Relaxed structures from a DFT study of SiH3SiH2 adsorbed on Mo(110) precovered with 10.7 Si per nm²

They can include metastable forms and reference structures, such as a clean host or a free molecule. Learned potentials proposed many of the starting structures, and made any amorphous part.

A slab (H5Mo64Si14), relaxed in rev-vdW-DF2 with the first 32 atoms held:
83
Lattice="10.9074 0 0 -3.6358 10.2836 0 0 0 25" pbc="T T F"
Mo 0 0 6
Mo 2.727 0 6
Mo 5.454 0 6
Mo 8.181 0 6
Mo -0.909 2.571 6
Mo 1.818 2.571 6
Mo 4.545 2.571 6
Mo 7.272 2.571 6
Mo -1.818 5.142 6
Mo 0.909 5.142 6
Mo 3.636 5.142 6
Mo 6.363 5.142 6
Mo -2.727 7.713 6
Mo 0 7.713 6
Mo 2.727 7.713 6
Mo 5.454 7.713 6
Mo 0.909 1.285 8.226
Mo 3.636 1.285 8.226
Mo 6.363 1.285 8.226
Mo 9.089 1.285 8.226
Mo 0 3.856 8.226
Mo 2.727 3.856 8.226
Mo 5.454 3.856 8.226
Mo 8.181 3.856 8.226
Mo -0.909 6.427 8.226
Mo 1.818 6.427 8.226
Mo 4.545 6.427 8.226
Mo 7.272 6.427 8.226
Mo -1.818 8.998 8.226
Mo 0.909 8.998 8.226
Mo 3.636 8.998 8.226
Mo 6.363 8.998 8.226
Mo 2.732 0.005 10.428
Mo 1.822 2.576 10.431
Mo 4.549 2.563 10.429
Mo 9.998 2.565 10.423
Mo 0.912 5.15 10.43
Mo 6.368 5.15 10.433
Mo 2.722 7.704 10.436
Mo 8.17 7.711 10.442
Mo 8.189 0.005 10.458
Mo 7.273 2.567 10.458
Mo 3.64 5.141 10.485
Mo 9.089 5.139 10.486
Mo -0.001 7.716 10.46
Mo 5.447 7.717 10.464
Mo -3.634 10.277 10.488
Mo 1.828 10.274 10.495
Mo 3.592 1.316 12.607
Mo 0.038 3.821 12.561
Mo 5.511 3.81 12.564
Mo 1.772 6.447 12.619
Mo 7.224 6.444 12.62
Mo -1.763 8.96 12.588
Mo 3.682 8.95 12.61
Mo 0.923 1.316 12.681
Mo 9.061 1.325 12.652
Mo 2.729 3.865 12.725
Mo 8.19 3.859 12.736
Mo -0.914 6.418 12.744
Mo 4.538 6.416 12.743
Mo 0.903 8.991 12.736
Mo 6.357 1.281 12.759
Mo 6.372 9.007 12.79
Si 8.032 0.021 14.571
Si 2.471 0.06 14.614
Si -0.891 2.731 14.64
Si 4.457 2.809 14.611
Si 0.698 5.121 14.615
Si 6.141 5.13 14.611
Si -2.743 7.845 14.596
Si 2.672 7.838 14.607
Si 4.877 0.416 14.815
Si 10.703 0.358 14.79
Si 3.122 5.452 14.84
Si 8.57 5.471 14.85
H 5.64 7.286 16.434
Si 4.365 10.156 16.922
H 2.939 10.018 17.361
H 8.549 1.144 17.492
Si 5.606 8.264 17.567
H 7.003 8.65 17.922
H 4.959 7.609 18.745

A slab (H5Mo64Si14), relaxed in rev-vdW-DF2 with the first 32 atoms held:
83
Lattice="10.9074 0 0 -3.6358 10.2836 0 0 0 25" pbc="T T F"
Mo 0 0 6
Mo 2.727 0 6
Mo 5.454 0 6
Mo 8.181 0 6
Mo -0.909 2.571 6
Mo 1.818 2.571 6
Mo 4.545 2.571 6
Mo 7.272 2.571 6
Mo -1.818 5.142 6
Mo 0.909 5.142 6
Mo 3.636 5.142 6
Mo 6.363 5.142 6
Mo -2.727 7.713 6
Mo 0 7.713 6
Mo 2.727 7.713 6
Mo 5.454 7.713 6
Mo 0.909 1.285 8.226
Mo 3.636 1.285 8.226
Mo 6.363 1.285 8.226
Mo 9.089 1.285 8.226
Mo 0 3.856 8.226
Mo 2.727 3.856 8.226
Mo 5.454 3.856 8.226
Mo 8.181 3.856 8.226
Mo -0.909 6.427 8.226
Mo 1.818 6.427 8.226
Mo 4.545 6.427 8.226
Mo 7.272 6.427 8.226
Mo -1.818 8.998 8.226
Mo 0.909 8.998 8.226
Mo 3.636 8.998 8.226
Mo 6.363 8.998 8.226
Mo 2.732 0.008 10.433
Mo 8.183 0.008 10.43
Mo 4.535 2.569 10.442
Mo 9.994 2.562 10.436
Mo 6.368 5.147 10.428
Mo -2.723 7.705 10.43
Mo 2.726 7.707 10.423
Mo 5.458 7.718 10.431
Mo 1.811 2.575 10.464
Mo 7.27 2.575 10.46
Mo -1.808 5.133 10.495
Mo 0.918 5.147 10.458
Mo 3.637 5.135 10.488
Mo 0.002 7.709 10.458
Mo -3.631 10.283 10.485
Mo 1.817 10.281 10.486
Mo 3.589 1.302 12.619
Mo 9.044 1.305 12.619
Mo 0.046 3.809 12.61
Mo 5.508 3.819 12.588
Mo 7.228 6.458 12.608
Mo -1.761 8.952 12.565
Mo 3.674 8.963 12.561
Mo 0.902 1.274 12.743
Mo 6.358 1.277 12.744
Mo 8.175 3.849 12.736
Mo 1.789 6.467 12.652
Mo 4.559 6.458 12.681
Mo 0.919 9.002 12.736
Mo 6.365 9.007 12.725
Mo 2.736 3.865 12.79
Mo -0.915 6.423 12.759
Si 4.528 2.703 14.597
Si 9.943 2.697 14.608
Si 0.76 5.163 14.571
Si 6.107 5.203 14.614
Si 2.745 7.874 14.64
Si 8.092 7.951 14.612
Si -1.132 10.273 14.612
Si 4.333 10.263 14.615
Si 10.393 0.311 14.841
Si 3.432 5.501 14.789
Si 8.514 5.558 14.815
Si 4.934 0.329 14.851
H 2.008 2.149 16.467
Si 0.728 5.026 16.922
H -0.697 4.878 17.361
H 1.265 6.305 17.486
Si 1.987 3.15 17.58
H 3.388 3.55 17.905
H 1.362 2.517 18.782

A slab (H5Mo64Si14), relaxed in rev-vdW-DF2 with the first 32 atoms held:
83
Lattice="10.9074 0 0 -3.6358 10.2836 0 0 0 25" pbc="T T F"
Mo 0 0 6
Mo 2.727 0 6
Mo 5.454 0 6
Mo 8.181 0 6
Mo -0.909 2.571 6
Mo 1.818 2.571 6
Mo 4.545 2.571 6
Mo 7.272 2.571 6
Mo -1.818 5.142 6
Mo 0.909 5.142 6
Mo 3.636 5.142 6
Mo 6.363 5.142 6
Mo -2.727 7.713 6
Mo 0 7.713 6
Mo 2.727 7.713 6
Mo 5.454 7.713 6
Mo 0.909 1.285 8.226
Mo 3.636 1.285 8.226
Mo 6.363 1.285 8.226
Mo 9.089 1.285 8.226
Mo 0 3.856 8.226
Mo 2.727 3.856 8.226
Mo 5.454 3.856 8.226
Mo 8.181 3.856 8.226
Mo -0.909 6.427 8.226
Mo 1.818 6.427 8.226
Mo 4.545 6.427 8.226
Mo 7.272 6.427 8.226
Mo -1.818 8.998 8.226
Mo 0.909 8.998 8.226
Mo 3.636 8.998 8.226
Mo 6.363 8.998 8.226
Mo 2.733 0.007 10.428
Mo 1.822 2.576 10.433
Mo 4.549 2.563 10.432
Mo 9.998 2.566 10.424
Mo 0.91 5.149 10.43
Mo 6.368 5.149 10.433
Mo 2.722 7.704 10.434
Mo 8.171 7.712 10.441
Mo 8.189 0.005 10.457
Mo 7.273 2.567 10.46
Mo 3.641 5.14 10.485
Mo 9.088 5.139 10.486
Mo -0.001 7.716 10.458
Mo 5.446 7.717 10.462
Mo -3.634 10.278 10.488
Mo 1.828 10.276 10.495
Mo 3.595 1.315 12.612
Mo 9.056 1.324 12.649
Mo 0.036 3.819 12.564
Mo 5.514 3.812 12.569
Mo 1.77 6.442 12.613
Mo 7.225 6.45 12.617
Mo 3.679 8.949 12.61
Mo -1.76 8.961 12.584
Mo 0.924 1.316 12.683
Mo 2.73 3.866 12.727
Mo 8.189 3.861 12.74
Mo -0.915 6.423 12.743
Mo 4.538 6.416 12.739
Mo 0.903 8.991 12.736
Mo 6.361 1.281 12.763
Mo 6.374 9.009 12.787
Si 2.473 0.053 14.614
Si -0.894 2.718 14.636
Si 4.454 2.811 14.613
Si 0.696 5.122 14.614
Si 6.141 5.143 14.612
Si 2.656 7.83 14.593
Si -2.755 7.862 14.602
Si 4.423 10.283 14.572
Si 10.71 0.347 14.788
Si 4.879 0.417 14.826
Si 3.119 5.458 14.844
Si 8.573 5.487 14.847
H 7.04 3.068 16.687
Si 7.917 0.021 16.927
H 3.052 9.533 17.303
H 5.462 9.588 17.505
Si 7.738 2.234 17.71
H 9.08 2.817 18
H 6.923 2.231 18.964

A slab (H5Mo64Si14), relaxed in rev-vdW-DF2 with the first 32 atoms held:
83
Lattice="10.9074 0 0 -3.6358 10.2836 0 0 0 25" pbc="T T F"
Mo 0 0 6
Mo 2.727 0 6
Mo 5.454 0 6
Mo 8.181 0 6
Mo -0.909 2.571 6
Mo 1.818 2.571 6
Mo 4.545 2.571 6
Mo 7.272 2.571 6
Mo -1.818 5.142 6
Mo 0.909 5.142 6
Mo 3.636 5.142 6
Mo 6.363 5.142 6
Mo -2.727 7.713 6
Mo 0 7.713 6
Mo 2.727 7.713 6
Mo 5.454 7.713 6
Mo 0.909 1.285 8.226
Mo 3.636 1.285 8.226
Mo 6.363 1.285 8.226
Mo 9.089 1.285 8.226
Mo 0 3.856 8.226
Mo 2.727 3.856 8.226
Mo 5.454 3.856 8.226
Mo 8.181 3.856 8.226
Mo -0.909 6.427 8.226
Mo 1.818 6.427 8.226
Mo 4.545 6.427 8.226
Mo 7.272 6.427 8.226
Mo -1.818 8.998 8.226
Mo 0.909 8.998 8.226
Mo 3.636 8.998 8.226
Mo 6.363 8.998 8.226
Mo 2.725 0.01 10.442
Mo 8.185 0.003 10.423
Mo 4.539 2.563 10.433
Mo 0.915 5.149 10.436
Mo 6.371 5.14 10.429
Mo 2.72 7.707 10.43
Mo 5.45 7.707 10.431
Mo 8.177 7.706 10.429
Mo 0.007 0.001 10.489
Mo 5.456 0.002 10.486
Mo 1.811 2.576 10.464
Mo 7.276 2.571 10.458
Mo 9.997 2.561 10.458
Mo -1.806 5.135 10.495
Mo 3.638 5.138 10.485
Mo -0.004 7.713 10.46
Mo 3.605 1.325 12.62
Mo 0.06 3.828 12.61
Mo 5.516 3.818 12.564
Mo 1.784 6.464 12.619
Mo 7.228 6.459 12.608
Mo -1.764 8.959 12.588
Mo 3.682 8.974 12.562
Mo 6.363 1.276 12.736
Mo 9.042 1.299 12.652
Mo 2.735 3.866 12.743
Mo -0.904 6.435 12.737
Mo 4.537 6.423 12.725
Mo 0.915 9.006 12.745
Mo 6.338 8.974 12.681
Mo 0.904 1.274 12.791
Mo 8.182 3.863 12.759
Si 9.928 2.704 14.571
Si 4.481 2.785 14.613
Si 6.109 5.144 14.611
Si 0.773 5.152 14.608
Si 2.677 7.918 14.615
Si 8.038 7.934 14.614
Si 4.398 10.214 14.64
Si -1.038 10.254 14.597
Si 10.5 0.073 14.789
Si 3.172 5.522 14.841
Si 8.505 5.546 14.815
Si 4.97 0.381 14.85
H 2.285 2.533 16.488
Si -0.859 2.783 16.922
H -1.187 4.179 17.357
H 9.015 1.858 17.487
Si 1.323 2.213 17.591
H 1.409 0.757 17.91
H 1.701 3.006 18.8

A slab (H5Mo64Si14), relaxed in rev-vdW-DF2 with the first 32 atoms held:
83
Lattice="10.9074 0 0 -3.6358 10.2836 0 0 0 25" pbc="T T F"
Mo 0 0 6
Mo 2.727 0 6
Mo 5.454 0 6
Mo 8.181 0 6
Mo -0.909 2.571 6
Mo 1.818 2.571 6
Mo 4.545 2.571 6
Mo 7.272 2.571 6
Mo -1.818 5.142 6
Mo 0.909 5.142 6
Mo 3.636 5.142 6
Mo 6.363 5.142 6
Mo -2.727 7.713 6
Mo 0 7.713 6
Mo 2.727 7.713 6
Mo 5.454 7.713 6
Mo 0.909 1.285 8.226
Mo 3.636 1.285 8.226
Mo 6.363 1.285 8.226
Mo 9.089 1.285 8.226
Mo 0 3.856 8.226
Mo 2.727 3.856 8.226
Mo 5.454 3.856 8.226
Mo 8.181 3.856 8.226
Mo -0.909 6.427 8.226
Mo 1.818 6.427 8.226
Mo 4.545 6.427 8.226
Mo 7.272 6.427 8.226
Mo -1.818 8.998 8.226
Mo 0.909 8.998 8.226
Mo 3.636 8.998 8.226
Mo 6.363 8.998 8.226
Mo 8.181 0.009 10.437
Mo 1.808 2.574 10.44
Mo 4.536 2.557 10.418
Mo 9.99 2.568 10.436
Mo 3.643 5.137 10.45
Mo 0.898 5.153 10.445
Mo 6.373 5.155 10.418
Mo 2.712 7.72 10.446
Mo 5.448 7.721 10.441
Mo 0.001 -0.001 10.476
Mo 5.464 0.007 10.485
Mo 7.276 2.568 10.459
Mo 9.086 5.13 10.485
Mo -2.716 7.7 10.454
Mo 0.008 7.707 10.474
Mo -0.893 10.278 10.454
Mo 5.517 3.811 12.537
Mo 3.584 1.309 12.628
Mo 9.038 1.322 12.638
Mo 0.033 3.834 12.592
Mo 1.865 6.394 12.632
Mo 7.232 6.468 12.629
Mo -1.792 8.98 12.596
Mo 3.669 8.974 12.593
Mo 0.877 1.29 12.709
Mo 6.34 1.274 12.744
Mo 2.756 3.845 12.704
Mo 8.184 3.881 12.744
Mo 4.566 6.403 12.704
Mo 6.349 9.027 12.71
Mo -0.89 6.449 12.809
Mo 0.895 8.973 12.809
Si 7.911 0.053 14.647
Si 2.306 0.167 14.638
Si 4.501 2.819 14.584
Si 9.857 2.808 14.647
Si 6.115 5.098 14.585
H -0.864 6.736 14.621
Si 7.888 8.052 14.637
H 0.647 8.86 14.625
Si 1.116 4.666 14.675
Si 3.248 7.675 14.677
Si 10.366 0.385 14.855
Si 4.787 0.488 14.934
Si 3.58 5.18 14.865
Si 8.408 5.605 14.934
Si 0.808 7.145 14.856
Si 0.526 7.332 17.185
H -0.794 6.748 17.569
H 0.587 8.772 17.576
H 1.636 6.572 17.825
